Relaxed surfaces of U2RuC2 (I4/mmm)

Miller indices refer to the conventional cell with roughly a = 3.4 Å, c = 12.7 Å. A slab's termination, or an adsorbate's site, needn't be the most stable one. Unless it was free, the lattice is the bulk crystal's, which may come from another functional.

A (001) slab with C2U2 beyond the crystal's formula (C6Ru2U6, net moment 3.5 μB), relaxed in r2SCAN:
14
Lattice="3.4295 0 0 0 3.4295 0 0 0 30.7534" pbc="T T F"
U 1.715 1.715 7.724
C 0 0 8.034
C 1.715 1.715 10.037
U 0 0 10.391
Ru 1.715 1.715 12.208
U 0 0 14.047
C 1.715 1.715 14.378
C 0 0 16.376
U 1.715 1.715 16.707
Ru 0 0 18.545
U 1.715 1.715 20.362
C 0 0 20.717
C 1.715 1.715 22.72
U 0 0 23.029

A (001) slab with C4U4 beyond the crystal's formula (C8Ru2U8, net moment 1.5 μB), relaxed in r2SCAN:
18
Lattice="3.4295 0 0 0 3.4295 0 0 0 38.7664" pbc="T T F"
U 0.381 3.057 9.056
C 2.096 1.349 9.379
C 0.381 3.041 11.594
U 2.096 1.334 11.709
C 2.096 1.334 14.021
U 0.381 3.048 14.395
Ru 2.096 1.33 16.209
U 0.381 3.042 18.052
C 2.096 1.327 18.385
C 0.381 3.041 20.381
U 2.096 1.327 20.714
Ru 0.381 3.045 22.558
U 2.096 1.334 24.371
C 0.381 3.048 24.746
U 0.381 3.049 27.058
C 2.096 1.327 27.172
C 0.381 3.063 29.387
U 2.096 1.343 29.71
